Relaxed structures: amorphous SiO2/HfO2 with an oxide layer of 50% Nd and 50% Sr

Each slab has the added oxide between SiO2 below and HfO2 above. Learned potentials melted, quenched and relaxed it. DFT then relaxed only its middle, for up to 12 steps.

A slab (Hf24Nd4O106Si24Sr4), relaxed in r2SCAN:
162
Lattice="10.5 0 0 0 10.5 0 0 0 29" pbc="T T F"
O 8.038 7.598 5.292
O 9.515 9.741 5.315
O 1.297 8.131 5.378
O 1.598 0.231 5.542
O 1.614 5.299 5.495
O 8.597 4.931 5.678
O 2.584 2.646 5.792
O 6.602 9.758 5.771
Si 8.099 9.102 5.922
Si 0.568 9.525 5.875
Si 1.216 6.733 6.218
O 4.185 0.449 6.253
O 0.085 3.268 6.29
Si 1.607 3.85 6.3
Si 8.619 6.443 6.256
Si 2.69 1.112 6.375
O 10.165 6.702 6.658
Si 9.147 3.828 6.753
O 7.977 2.748 6.919
Si 5.559 10.349 6.911
O 8.351 9.051 7.534
O 0.426 9.484 7.502
O 7.773 6.522 7.629
O 2.138 6.81 7.553
O 6.371 1.012 7.658
O 2.039 4.202 7.818
O 2.243 1.185 7.944
O 9.152 0.88 8.119
Si 7.746 1.691 8.115
O 5.19 9.317 8.143
O 9.245 4.48 8.262
Si 9.56 9.828 8.289
Si 2.451 5.575 8.566
Si 8.066 5.465 8.809
O 4.051 5.562 8.812
O 6.657 4.666 8.889
Si 2.502 1.681 9.507
O 7.69 2.282 9.575
Si 5.441 5.522 9.565
Si 5.565 8.675 9.608
O 5.907 7.061 9.654
O 3.923 2.527 9.825
O 6.985 9.396 9.949
O 9.594 9.46 9.864
O 1.13 2.478 9.986
O 1.617 5.72 9.972
O 8.461 6.106 10.211
O 2.557 0.424 10.517
O 4.525 8.91 10.776
Si 8.294 9.479 10.85
O 5.169 4.681 10.92
Si 7.895 1.96 11.115
Si 4.793 3.117 11.124
Si 0.467 2.653 11.47
O 8.144 0.42 11.617
O 6.34 2.377 11.565
O 9.301 2.698 11.553
Si 1.191 5.65 11.553
Si 8.659 6.614 11.718
O 8.43 8.229 11.87
O 0.958 4.098 12.024
O 10.25 6.375 11.964
Si 2.187 0.258 12.102
O 1.064 1.462 12.418
O 1.565 9.307 12.4
O 4.002 2.938 12.475
O 2.241 6.349 12.525
Nd 3.705 8.18 12.71
O 7.677 5.877 12.764
O 3.483 0.296 13.115
O 5.012 6.404 13.328
Nd 5.593 1.73 13.79
Si 6.346 5.666 13.778
O 6.163 4.079 14.036
Sr 0.553 7.831 14.033
Sr 3.437 4.505 14.349
O 7.723 1.656 14.875
O 8.38 9.203 14.865
O 3.18 8.814 15.09
Sr 8.464 3.994 15.249
O 6.756 6.269 15.249
O 9.546 6.309 15.202
O 4.141 2.209 15.361
Hf 9.265 0.506 15.485
Nd 2.44 0.579 15.497
O 2.377 6.359 15.528
O 0.23 1.909 15.608
O 0.406 9.665 15.729
Hf 8.21 7.558 15.854
Si 2.984 7.666 16.206
O 4.341 7.549 17.167
Sr 0.42 5.804 17.291
O 4.109 0.208 17.363
Nd 5.444 2.348 17.399
O 9.482 3.841 17.395
O 4.276 4.414 17.409
O 9.48 7.859 17.439
O 1.899 8.025 17.429
O 9.402 0.548 17.473
O 1.709 3.773 17.522
O 6.929 4.294 17.477
O 6.785 0.329 17.568
O 6.88 7.653 17.575
O 1.535 0.612 17.7
Hf 0.296 2.372 17.855
Hf 5.616 5.822 17.893
Hf 0.266 9.418 17.901
Hf 5.527 9.329 18.009
O 4.001 2.316 19.134
Hf 2.938 4.11 19.054
Hf 8.238 4.07 19.077
Hf 2.944 0.587 19.166
Hf 8.086 0.636 19.169
O 9.257 5.846 19.201
Hf 8.28 7.572 19.209
O 4.179 5.967 19.338
Hf 2.911 7.532 19.261
O 9.356 2.281 19.351
O 4.101 9.251 19.424
O 9.324 9.395 19.398
O 6.835 2.332 19.526
O 1.655 5.888 19.518
O 1.535 2.319 19.617
O 6.769 5.873 19.578
O 1.52 9.297 19.59
O 6.76 9.316 19.631
O 2.689 0.589 21.258
O 7.939 0.589 21.262
O 2.686 4.089 21.26
O 7.939 4.088 21.264
O 2.689 7.589 21.257
O 7.941 7.588 21.263
O 0.16 0.589 21.451
O 5.411 0.589 21.455
O 0.159 4.09 21.455
O 5.409 4.087 21.454
O 0.16 7.589 21.454
O 5.413 7.588 21.454
Hf 1.275 2.34 21.741
Hf 6.526 2.339 21.747
Hf 1.274 5.84 21.741
Hf 6.526 5.837 21.745
Hf 1.276 9.339 21.739
Hf 6.527 9.338 21.744
Hf 3.939 0.587 22.844
Hf 9.192 0.587 22.845
Hf 3.938 4.086 22.845
Hf 9.189 4.088 22.848
Hf 3.939 7.587 22.841
Hf 9.19 7.588 22.847
O 2.644 2.34 23.216
O 7.895 2.341 23.222
O 2.643 5.843 23.215
O 7.893 5.84 23.221
O 2.644 9.342 23.214
O 7.895 9.341 23.22
O 5.086 2.338 23.271
O 10.337 2.337 23.268
O 5.084 5.836 23.267
O 10.336 5.839 23.269
O 5.086 9.337 23.267
O 10.337 9.339 23.267

A slab (Hf24Nd4O106Si24Sr4), relaxed in r2SCAN:
162
Lattice="10.5 0 0 0 10.5 0 0 0 29" pbc="T T F"
O 3.55 8.438 5.093
O 6.117 7.909 5.155
O 8.722 7.001 5.326
O 0.806 8.001 5.288
O 2.307 5.9 5.534
Si 2.321 7.546 5.715
O 5.354 0.035 5.752
O 6.654 5.325 5.795
Si 4.986 8.916 5.78
Si 7.18 6.887 5.885
O 6.625 2.439 6.157
Si 10.06 7.42 6.192
O 7.717 10.283 6.621
Si 6.469 0.862 6.677
O 0.992 3.598 6.728
Si 6.401 3.985 6.738
Si 1.484 5.181 6.783
O 0.138 6.085 6.952
O 9.618 8.591 7.244
O 4.889 4.062 7.308
O 2.421 7.739 7.33
O 7.299 7.582 7.371
O 4.834 8.659 7.386
Si 8.091 9.01 7.608
O 7.447 4.266 7.937
O 2.571 5.163 8.009
Si 1.266 2.675 8.063
O 0.709 1.144 8.176
Si 3.432 8.661 8.18
O 2.777 10.134 8.173
O 6.251 1.048 8.302
O 2.889 2.609 8.254
Si 3.678 4.028 8.374
O 7.791 9.534 9.086
Si 1.506 0.039 9.162
O 0.696 3.522 9.324
Si 7.506 4.919 9.441
O 0.814 9.063 9.454
Si 6.953 0.324 9.61
O 9.123 5.075 9.663
O 0.863 6.282 9.653
O 3.167 7.99 9.704
O 4.254 4.492 9.8
O 6.98 6.338 9.938
Si 0.173 4.836 10.052
Si 1.524 7.735 10.183
O 6.787 3.696 10.261
O 1.827 0.691 10.622
O 7.96 1.189 10.553
O 5.694 10.37 10.565
O 4.633 2.204 10.777
Si 5.263 3.689 10.782
Nd 9.077 7.117 11.296
Sr 5.403 7.845 11.271
O 7.693 8.75 11.556
Si 5.067 0.934 11.666
O 0.126 4.625 11.655
O 1.012 7.673 11.68
Si 7.957 1.493 12.165
O 5.299 4.301 12.237
O 3.778 0.264 12.328
Si 2.144 0.658 12.28
O 6.33 1.552 12.56
O 8.73 2.83 12.618
O 8.306 5.464 12.556
O 3.967 6.608 12.606
Si 9.448 4.348 12.833
O 1.949 2.117 12.992
O 8.463 0.252 13.085
Si 7.674 9.229 13.112
O 1.302 10.107 13.094
Si 4.381 5.216 13.228
O 2.981 4.403 13.474
O 6.134 9.247 13.495
Sr 1.672 6.529 13.805
O 8.764 8.296 13.883
Si 2.677 2.958 14.222
O 10.114 4.669 14.222
O 5.299 5.13 14.538
O 4.043 2.194 14.598
Nd 6.165 2.682 14.924
Nd 10.428 9.87 14.87
Sr 8.416 6.166 15.313
O 1.852 3.391 15.54
O 3.433 6.972 15.556
O 0.901 8.011 15.579
Sr 5.04 9.367 15.653
O 6.788 0.722 15.897
O 6.463 7.449 16.283
O 6.812 4.258 16.371
Hf 5.061 5.973 16.402
O 0.801 0.565 16.514
Hf 2.166 7.647 17.113
Hf 2.074 3.931 17.44
O 4.01 4.557 17.512
O 3.187 9.467 17.528
O 1.465 5.867 17.689
O 8.671 6.303 17.67
O 8.517 9.392 17.746
Hf 7.245 0.552 17.808
O 8.408 2.299 17.84
O 4.139 7.185 17.898
O 2.834 2.107 17.965
Hf 1.843 0.356 18.098
O 5.914 9.548 18.188
O 5.841 2.024 18.305
O 6.199 5.777 18.278
Hf 7.164 7.626 18.294
Hf 6.973 3.849 18.367
O 0.781 8.654 18.509
O 0.429 3.575 18.63
Nd 10.149 5.84 19.221
Hf 9.627 2.314 19.429
Hf 4.325 8.952 19.388
Hf 9.68 9.425 19.412
O 0.378 0.678 19.455
Hf 4.214 2.462 19.463
Hf 4.465 5.802 19.473
O 3.427 0.455 19.846
O 8.303 0.566 19.842
O 5.565 4.001 19.829
O 8.452 4.038 19.837
O 3.016 4.123 19.875
O 5.754 7.58 19.87
O 8.586 7.716 19.878
O 3.042 7.475 19.988
O 4.306 2.318 21.561
O 9.555 2.316 21.559
O 4.307 5.807 21.559
O 9.555 5.813 21.559
O 4.309 9.308 21.555
O 9.562 9.31 21.558
O 1.776 2.311 21.75
O 7.032 9.309 21.747
O 7.027 2.313 21.753
O 1.777 5.81 21.75
O 7.028 5.811 21.755
O 1.782 9.311 21.757
Hf 2.893 0.562 22.04
Hf 8.145 0.563 22.035
Hf 2.896 4.062 22.041
Hf 8.145 4.062 22.041
Hf 2.896 7.56 22.037
Hf 8.148 7.56 22.041
Hf 0.307 2.311 23.144
Hf 5.558 2.311 23.146
Hf 0.31 5.81 23.144
Hf 5.559 5.809 23.147
Hf 0.308 9.31 23.146
Hf 5.561 9.308 23.139
O 4.262 0.563 23.511
O 9.509 0.565 23.512
O 4.263 4.068 23.52
O 9.514 4.068 23.517
O 4.265 7.561 23.509
O 9.516 7.563 23.516
O 1.452 0.562 23.569
O 6.703 0.558 23.56
O 1.456 4.058 23.567
O 6.707 4.058 23.571
O 1.458 7.558 23.567
O 6.708 7.562 23.567

A slab (Hf24Nd4O106Si24Sr4), relaxed in r2SCAN:
162
Lattice="10.5 0 0 0 10.5 0 0 0 29" pbc="T T F"
O 10.174 3.996 5.129
O 0.719 6.55 5.196
O 10.313 9.225 5.289
O 7.575 3.194 5.43
O 9.475 1.37 5.52
O 2.319 4.42 5.507
O 6.128 1.006 5.606
Si 9.132 2.937 5.837
O 4.923 3.544 5.781
Si 0.816 5 5.761
Si 0.765 8.012 5.9
O 4.152 6.164 6.049
O 2.261 8.677 5.96
Si 6.217 2.586 6.108
Si 10.264 0.127 6.173
O 5.412 8.695 6.183
Si 3.755 4.588 6.28
O 3.888 0.28 6.36
O 1.303 0.606 6.389
Si 5.433 10.312 6.501
Si 2.505 10.096 6.762
Si 4.936 7.294 6.926
O 9.269 3.171 7.441
O 0.504 5.069 7.359
O 6.242 6.45 7.373
O 0.287 7.834 7.444
O 9.679 10.195 7.636
O 6.409 2.52 7.733
O 3.454 4.271 7.843
O 8.171 8.088 7.794
O 6.099 10.469 7.984
Si 9.75 4.507 8.226
O 4.032 7.667 8.23
Si 9.619 8.668 8.194
O 8.523 5.543 8.352
Si 7.463 6.754 8.366
O 2.544 9.824 8.354
Si 6.594 1.3 8.794
Si 4.253 3.565 9.291
Si 3.229 8.648 9.265
O 5.2 2.161 9.555
O 10.104 3.792 9.606
Sr 10.302 1.384 9.661
O 10.065 8.835 9.734
O 7.753 1.009 9.831
O 6.907 6.798 9.863
O 5.014 4.882 9.969
O 2.04 7.903 10.038
O 2.913 3.162 10.091
O 4.233 9.403 10.283
O 10.393 6.407 10.736
Si 0.524 7.817 10.656
Si 5.827 6.025 10.809
O 6.713 9.501 11.256
O 5.021 7.284 11.443
Si 7.625 0.367 11.456
Si 5.201 8.914 11.51
O 1.091 1.958 11.559
Si 2.465 2.813 11.62
O 9.176 0.276 11.793
Sr 9.798 4.505 11.799
O 6.597 5.322 12.044
O 2.02 4.269 12.241
O 0.627 8.522 12.16
O 6.85 1.416 12.355
O 3.563 2.143 12.544
O 4.682 9.453 12.94
Sr 0.576 0.387 13.205
O 2.246 6.645 13.237
Si 1.232 7.854 13.541
Si 1.977 5.076 13.631
Si 6.818 5.482 13.676
O 8.482 5.609 13.709
Nd 5.367 2.005 13.852
O 0.401 4.969 14.047
O 1.98 9.12 14.19
O 6.342 4.062 14.309
O 6.21 6.725 14.471
O 0.055 7.351 14.563
O 3.086 4.623 14.716
Hf 3.996 9.269 14.789
Si 9.613 5.836 14.903
O 3.598 0.701 15.302
O 3.601 7.569 15.795
O 5.705 9.59 15.764
O 9.416 4.507 15.925
O 6.786 1.481 15.961
O 8.821 6.821 16.091
Hf 3.437 5.776 16.345
O 0.551 10.192 16.363
Nd 6.714 7.706 16.513
O 0.864 2.366 16.551
Sr 7.042 3.856 16.619
O 1.413 5.669 16.684
Hf 2.172 0.85 16.855
Nd 0.199 7.923 17.026
Nd 9.155 0.836 17.055
O 5.383 5.694 17.18
Hf 5.42 0.663 17.262
Hf 0.246 4.072 17.363
O 3.779 2.125 17.611
O 3.532 9.829 17.554
O 8.755 9.139 17.683
O 9.041 2.928 17.956
O 3.274 5.937 18.425
O 6.23 9.775 18.449
O 6.403 2.01 18.474
O 10.304 5.912 18.625
O 1.782 0.816 18.889
O 6.89 7.195 18.993
O 1.572 3.928 19.085
O 1.584 7.985 19.106
O 6.902 4.608 19.236
Hf 5.178 5.871 19.216
Hf 3.072 9.406 19.432
Hf 3.032 2.433 19.452
Hf 7.832 9.274 19.463
Hf 7.852 2.663 19.573
Hf 1.699 5.985 19.573
Hf 8.477 5.951 19.582
O 8.677 0.68 19.673
O 4.228 4.161 20.045
O 4.237 7.74 20.019
O 4.047 0.684 20.071
O 9.184 7.784 20.104
O 9.248 4.162 20.165
O 2.779 2.464 21.65
O 8.03 2.466 21.655
O 2.771 5.95 21.653
O 8.021 5.95 21.655
O 2.778 9.454 21.652
O 8.03 9.454 21.653
O 0.053 2.456 21.845
O 5.304 2.459 21.847
O 0.047 5.952 21.849
O 0.054 9.45 21.841
O 5.3 9.455 21.848
O 5.297 5.958 21.854
Hf 4.189 0.708 22.136
Hf 9.44 0.703 22.135
Hf 4.183 4.207 22.14
Hf 9.43 4.203 22.14
Hf 4.183 7.705 22.14
Hf 9.435 7.701 22.137
Hf 1.521 2.455 23.233
Hf 6.772 2.458 23.237
Hf 1.516 5.95 23.236
Hf 6.767 5.956 23.24
Hf 1.52 9.451 23.232
Hf 6.77 9.455 23.234
O 2.812 0.707 23.601
O 8.063 0.708 23.601
O 2.807 4.204 23.611
O 8.057 4.207 23.616
O 2.808 7.703 23.608
O 8.06 7.703 23.606
O 0.373 0.701 23.66
O 5.623 0.707 23.663
O 0.366 4.202 23.666
O 5.616 4.207 23.669
O 0.369 7.704 23.665
O 5.619 7.71 23.67

A slab (Hf24Nd4O106Si24Sr4), relaxed in r2SCAN:
162
Lattice="10.5 0 0 0 10.5 0 0 0 29" pbc="T T F"
O 3.506 0.895 5.047
O 6.03 0.002 5.174
O 0.724 1.404 5.197
O 8.492 1.073 5.275
O 3.828 8.836 5.486
Si 4.524 10.298 5.71
Si 2.151 1.126 5.93
O 1.508 7.546 6.047
Si 7.138 0.727 6.12
Si 9.848 1.529 6.054
O 7.426 4.479 6.103
O 4.62 3.964 6.159
O 1.972 4.996 6.256
O 9.909 5.659 6.337
O 9.697 3.078 6.461
Si 2.565 8.672 6.53
O 6.497 2.115 6.69
Si 0.924 6.165 6.721
O 1.912 10.171 6.652
O 2.488 2.455 6.826
Si 6.124 3.7 6.762
Si 3.104 3.962 6.826
Si 8.919 4.444 6.809
O 4.598 0.019 7.348
O 7.571 10.186 7.303
O 9.974 0.565 7.367
O 3.237 8.404 8.004
Si 8.942 10.105 8.185
O 6.092 4.233 8.305
O 3.309 4.565 8.291
O 0.801 6.593 8.29
O 8.658 4.427 8.427
O 9.435 8.549 8.42
Si 4.135 9.627 8.633
Si 0.282 7.937 9.089
Si 4.635 4.12 9.214
O 1.054 9.353 9.298
O 5.468 9.12 9.421
O 4.25 2.557 9.582
O 8.69 0.053 9.729
O 3.279 10.436 9.695
Si 8.687 4.174 9.982
O 8.715 2.605 10.089
Si 1.829 10.243 10.432
O 1.758 1.417 10.623
O 4.665 4.914 10.633
O 0.115 7.362 10.601
O 10.063 4.711 10.687
Si 8.416 1.236 10.831
Si 3.304 2.012 10.799
O 7.504 4.875 10.814
Si 5.405 8.412 10.914
O 6.634 7.332 11.018
O 6.842 1.264 11.197
O 3.973 7.853 11.165
Si 10.303 6.068 11.554
O 2.862 3.358 11.666
O 4.204 1.063 11.772
Si 7.341 6.147 11.803
O 1.479 9.613 11.833
O 9.431 1.041 12.041
Si 5.715 0.621 12.149
Si 4.072 4.427 12.118
O 5.895 9.519 12.08
O 8.873 6.642 12.162
Nd 9.679 9.205 12.383
Sr 0.6 2.929 12.728
O 5.168 3.363 12.71
O 0.825 5.757 12.694
Sr 2.66 7.679 13.05
O 3.619 5.422 13.246
O 6.673 5.787 13.194
O 5.995 1.117 13.702
Si 5.496 2.644 14.119
O 0.273 8.39 14.11
O 8.457 9.783 14.191
O 6.7 3.577 14.704
Si 6.93 5.278 14.749
O 4.275 9.092 14.764
O 1.423 0.144 15.045
O 0.608 3.559 15.042
O 8.474 5.175 15.139
Sr 0.134 6.085 15.058
O 4.416 2.551 15.292
Nd 6.525 9.442 15.325
Hf 10.026 9.682 15.584
O 5.931 6.077 15.7
Sr 3.654 5.155 15.767
Hf 2.725 9.382 15.903
O 2.277 7.221 15.975
O 9.658 1.048 16.209
Nd 8.533 3.029 16.373
O 8.767 8.229 16.42
Nd 1.392 2.013 16.474
O 6.456 0.692 16.88
O 3.305 0.548 17.078
O 0.817 9.017 17.066
Hf 4.922 1.911 17.34
O 3.292 3.267 17.587
O 6.446 3.322 17.587
O 6.505 8.724 17.595
O 3.408 8.71 17.779
O 10.228 3.026 17.977
O 8.532 5.219 17.979
Hf 1.603 7.474 18.046
O 1.396 5.353 18.071
Hf 8.304 7.398 18.142
O 3.703 6.096 18.309
Hf 5.032 7.586 18.37
O 10.175 6.972 18.81
O 6.535 6.384 18.898
O 1.389 0.868 19.038
Hf 6.797 10.285 19.044
O 4.939 0.87 19.122
O 8.419 0.908 19.083
Hf 10.22 4.894 19.109
Hf 3.054 4.414 19.156
Hf 6.841 4.433 19.179
Hf 3.059 10.259 19.173
Hf 10.154 1.693 19.505
O 8.1 8.763 19.591
O 4.945 3.825 19.744
O 1.825 8.666 19.717
O 8.597 3.549 19.843
O 4.976 8.893 19.802
O 1.286 3.551 19.852
O 3.192 4.934 21.381
O 6.697 4.933 21.377
O 10.207 4.933 21.381
O 3.201 10.182 21.389
O 6.705 10.184 21.391
O 10.206 10.185 21.385
O 3.204 2.406 21.582
O 6.708 2.408 21.579
O 10.207 2.407 21.584
O 3.2 7.658 21.582
O 6.702 7.657 21.573
O 10.2 7.659 21.576
Hf 1.455 3.524 21.869
Hf 4.954 3.523 21.863
Hf 8.458 3.522 21.866
Hf 1.45 8.775 21.87
Hf 4.952 8.775 21.873
Hf 8.452 8.775 21.869
Hf 3.206 0.938 22.973
Hf 6.707 0.94 22.973
Hf 10.206 0.936 22.973
Hf 3.198 6.185 22.967
Hf 6.699 6.188 22.962
Hf 10.2 6.189 22.966
O 1.451 4.895 23.343
O 4.947 4.894 23.332
O 8.451 4.897 23.333
O 1.453 10.144 23.345
O 4.955 10.145 23.346
O 8.46 10.144 23.343
O 1.457 2.087 23.4
O 4.958 2.087 23.392
O 8.456 2.088 23.399
O 1.447 7.337 23.396
O 4.952 7.335 23.395
O 8.448 7.337 23.393

A slab (Hf24Nd4O106Si24Sr4), relaxed in r2SCAN:
162
Lattice="10.5 0 0 0 10.5 0 0 0 29" pbc="T T F"
O 4.682 3.587 5.138
O 3.889 1.062 5.223
O 5.248 6.187 5.216
O 7.399 4.626 5.25
O 4.439 8.883 5.313
O 2.062 2.992 5.575
Si 5.783 4.693 5.634
O 0.279 1.008 5.655
O 9.86 3.636 5.827
Si 3.622 2.554 5.862
O 8.658 9.953 5.911
O 9.553 6.292 5.984
Si 5.192 7.603 6.011
Si 4.602 10.347 6.02
Si 0.587 2.57 6.147
O 6.201 0.14 6.187
Si 8.778 4.847 6.151
O 6.732 8.081 6.288
O 0.325 8.695 6.422
Si 10.162 10.208 6.452
Si 7.301 9.563 6.69
Si 10.303 7.266 7.076
O 5.727 4.439 7.226
O 4.367 7.405 7.381
O 3.867 2.398 7.481
O 4.069 10.345 7.565
O 8.222 4.952 7.697
O 1.017 6.368 7.692
O 0.714 2.523 7.763
O 10.142 0.188 8.007
O 9.318 7.638 8.32
O 7.586 9.566 8.293
Si 6.739 4.906 8.384
Si 4.22 1.172 8.507
O 8.682 2.035 8.687
Si 10.347 1.604 8.774
O 3.32 5.643 8.935
Si 4.479 6.776 8.854
O 5.823 1.42 8.956
Si 1.729 5.915 9.143
O 5.975 6.158 9.08
Si 8.481 8.655 9.311
Si 7.243 2.094 9.481
O 6.907 3.737 9.559
O 3.21 1.243 9.705
O 1.296 4.493 9.909
O 4.085 7.988 9.876
O 0.256 1.983 10.238
O 1.602 7.191 10.175
O 9.19 9.781 10.271
O 7.685 7.728 10.39
Si 2.751 8.23 10.834
O 7.62 1.415 10.935
O 2.159 9.789 10.931
Si 1.026 3.222 10.954
Si 2.932 0.778 11.242
Si 8.532 0.16 11.515
O 2.123 2.222 11.734
Si 7.766 7.918 12.056
O 4.145 0.534 12.18
O 0.2 3.886 12.166
O 7.507 9.556 12.241
O 3.119 7.763 12.302
Sr 8.478 5.01 12.402
O 9.694 0.561 12.515
O 9.204 7.357 12.498
O 6.612 7.112 12.864
Sr 2.422 5.561 13.206
Sr 5.016 9.239 13.292
Sr 0.388 8.882 13.506
Nd 0.266 2.177 13.922
O 4.349 4.566 14.407
O 1.37 0.369 14.517
O 8.546 1.944 14.643
O 7.963 4.599 14.639
O 1.891 7.352 14.676
O 6.378 0.35 14.845
O 1.673 3.869 14.943
Nd 6.126 5.936 15.16
O 8.734 9.64 15.188
Si 7.937 0.579 15.297
O 3.909 9.447 15.711
Hf 3.294 3.953 15.945
O 3.478 1.827 16.04
O 9.623 7.284 16.003
Hf 8.109 3.394 16.261
Hf 2.801 7.761 16.293
O 7.056 7.817 16.331
Hf 5.081 0.494 16.369
Hf 1.78 0.604 16.435
Si 8.513 8.469 16.377
O 3.955 6.08 16.503
O 7.85 1.097 16.829
O 0.021 1.398 16.809
O 6.468 4.341 16.799
O 9.694 4.586 16.894
Si 10.169 6.152 17.046
O 1.29 6.293 17.194
O 1.577 9.267 17.181
O 5.508 1.966 17.758
O 9.036 9.228 17.751
O 5.563 9.874 17.947
O 2.768 4.026 18.116
O 8.308 2.906 18.367
O 2.3 0.948 18.493
Hf 9.337 1.076 18.486
O 9.47 6.407 18.498
O 3.255 7.861 18.493
Nd 5.606 4.052 18.982
Hf 2.247 6.119 19.04
Hf 2.124 9.444 19.225
Hf 9.354 4.322 19.316
Hf 5.598 0.827 19.352
O 0.11 2.5 19.376
Nd 5.515 7.936 19.429
Hf 2.238 2.699 19.508
Hf 9.456 8.28 19.522
O 0.988 7.707 19.626
O 0.166 10.229 19.697
O 7.575 0.496 19.788
O 4.117 5.687 19.839
O 7.624 7.837 19.827
O 4.196 2.35 19.94
O 0.76 5.004 19.882
O 7.553 4.989 19.89
O 4.046 10.07 19.95
O 2.29 3.871 21.49
O 5.789 3.87 21.49
O 9.284 3.872 21.493
O 2.3 9.121 21.487
O 5.801 9.12 21.491
O 9.295 9.123 21.487
O 2.292 1.15 21.68
O 5.794 1.149 21.687
O 9.293 1.153 21.684
O 2.294 6.399 21.684
O 5.796 6.4 21.686
O 9.295 6.4 21.685
Hf 0.542 0.037 21.966
Hf 4.043 0.036 21.97
Hf 7.544 0.036 21.973
Hf 0.542 5.286 21.973
Hf 4.043 5.286 21.971
Hf 7.543 5.285 21.974
Hf 2.29 2.622 23.073
Hf 5.79 2.624 23.076
Hf 9.29 2.622 23.077
Hf 2.296 7.874 23.072
Hf 5.798 7.873 23.077
Hf 9.297 7.873 23.074
O 0.535 3.918 23.447
O 4.039 3.921 23.448
O 0.546 9.169 23.439
O 4.048 9.172 23.448
O 7.549 9.169 23.45
O 0.542 1.475 23.497
O 4.038 1.478 23.496
O 7.542 1.475 23.501
O 7.533 3.918 23.451
O 0.547 6.727 23.5
O 4.045 6.73 23.496
O 7.547 6.726 23.502

A slab (Hf24Nd4O106Si24Sr4), relaxed in r2SCAN:
162
Lattice="10.5 0 0 0 10.5 0 0 0 29" pbc="T T F"
O 6.951 3.549 5.093
O 6.337 0.711 5.163
O 8.089 6.135 5.419
O 4.456 2.57 5.464
O 9.718 8.455 5.476
Si 6.037 2.273 5.605
O 7.079 8.586 5.645
O 1.895 8.942 5.627
O 0.237 0.528 5.77
Si 8.378 7.651 6.011
O 2.039 2.406 6.1
Si 7.242 4.876 6.065
Si 0.393 9.435 6.069
O 4.548 9.423 6.135
Si 6.135 9.835 6.084
O 3.613 6.975 6.155
O 5.799 5.492 6.459
Si 3.227 8.515 6.482
O 9.952 2.892 6.591
Si 0.662 1.818 6.676
Si 3.451 2.865 6.719
O 3.433 4.455 7.001
Si 4.321 5.8 7.025
O 6.229 2.314 7.202
O 8.01 4.345 7.41
O 8.595 7.397 7.598
O 6.647 10.227 7.582
O 0.296 9.447 7.682
Si 8.977 3.139 7.874
O 3.767 2.085 8.137
O 2.76 8.645 8.056
Si 6.831 1.205 8.203
O 0.946 1.65 8.287
O 8.358 1.677 8.305
O 4.397 6.359 8.522
Si 1.286 8.733 8.744
O 0.512 7.299 8.92
Si 2.384 2.366 9.131
O 9.879 3.764 9.061
Si 9.345 7.38 9.067
O 2.786 4.029 9.445
O 6.197 1.177 9.698
Si 3.641 5.413 9.747
O 8.862 6.058 9.878
O 9.029 8.631 10.104
O 1.576 9.526 10.075
Si 9.555 4.679 10.35
O 2.083 1.747 10.539
O 2.607 6.381 10.572
O 4.873 5.206 10.814
O 0.489 4.991 11.084
Si 6.389 0.849 11.274
O 8.882 3.69 11.398
O 7.827 0.034 11.474
O 4.888 7.808 11.465
Si 1.28 9.18 11.594
Si 8.945 9.367 11.575
Si 1.419 6.196 11.668
O 0.71 7.675 11.791
O 10.454 10.117 11.941
O 5.206 10.335 11.856
Si 5.183 6.285 12.009
Nd 0.607 2.445 12.069
O 6.44 2.061 12.277
Si 4.368 9.048 12.381
O 2.694 9.3 12.405
O 6.608 6.027 12.714
O 2.496 3.015 12.909
O 8.591 8.528 12.897
Nd 7.446 3.893 13.169
O 1.759 5.852 13.18
O 4.15 6.088 13.248
O 9.333 5.576 13.903
O 4.688 8.74 13.936
Hf 3.077 4.427 14.01
O 9.48 2.712 14.075
Sr 6.707 10.017 14.268
O 5.211 3.988 14.362
Hf 9.05 7.401 14.59
Sr 2.514 7.875 14.808
O 7.295 1.828 15.096
O 1.314 4.187 15.117
Nd 5.638 6.273 15.112
O 0.164 8.597 15.154
Si 8.901 1.819 15.307
O 7.321 7.884 15.339
O 9.261 0.236 15.412
O 1.397 0.474 15.381
Hf 9.908 4.519 15.567
O 7.424 4.726 15.822
Hf 5.568 2.646 15.852
O 3.472 2.924 15.943
O 3.324 5.773 15.873
Si 0.188 10.037 15.918
O 4.854 0.734 16.063
O 9.4 6.337 16.404
O 9.492 2.635 16.567
Hf 2.911 0.963 16.654
Hf 2.37 4.338 16.955
O 2.809 9.444 17.042
O 0.44 4.612 17.399
O 5.724 6.303 17.542
O 0.21 9.903 17.549
Hf 7.694 5.856 17.642
O 1.7 2.424 17.743
O 6.014 2.96 17.669
Hf 10.167 2.795 18.613
O 8.371 7.498 18.554
O 8.551 4.279 18.704
Sr 5.2 9.725 18.684
O 3.248 0.773 18.819
O 3.306 4.382 18.811
O 8.623 1.54 18.926
Hf 2.012 9.422 18.902
Sr 10.463 6.22 19.056
O 3.204 7.829 19.11
Nd 9.048 9.606 19.247
Hf 6.988 2.786 19.332
Hf 4.667 6.287 19.311
Hf 2.56 2.619 19.648
O 0.514 8.379 19.742
O 6.089 1.081 19.84
O 0.848 1.157 19.794
O 0.852 3.977 19.831
O 5.964 4.583 19.838
O 5.823 7.772 19.844
O 4.483 2.721 21.443
O 9.734 2.721 21.436
O 4.483 6.221 21.443
O 9.734 6.222 21.437
O 4.484 9.72 21.442
O 9.735 9.72 21.438
O 1.761 2.716 21.638
O 7.009 2.716 21.638
O 1.761 6.216 21.636
O 7.01 6.217 21.637
O 1.762 9.716 21.634
O 7.012 9.715 21.639
Hf 0.649 0.966 21.922
Hf 5.899 0.965 21.927
Hf 0.649 4.466 21.921
Hf 5.897 4.466 21.927
Hf 0.649 7.966 21.921
Hf 5.898 7.966 21.927
Hf 3.234 2.715 23.027
Hf 8.486 2.716 23.022
Hf 3.233 6.215 23.027
Hf 8.485 6.216 23.023
Hf 3.234 9.715 23.026
Hf 8.486 9.714 23.024
O 2.089 0.966 23.449
O 4.53 0.968 23.399
O 9.781 0.97 23.395
O 2.089 4.467 23.449
O 4.53 4.468 23.401
O 7.341 4.466 23.449
O 9.781 4.467 23.393
O 2.088 7.966 23.448
O 4.529 7.969 23.401
O 9.782 7.969 23.395
O 7.341 0.966 23.45
O 7.34 7.965 23.451
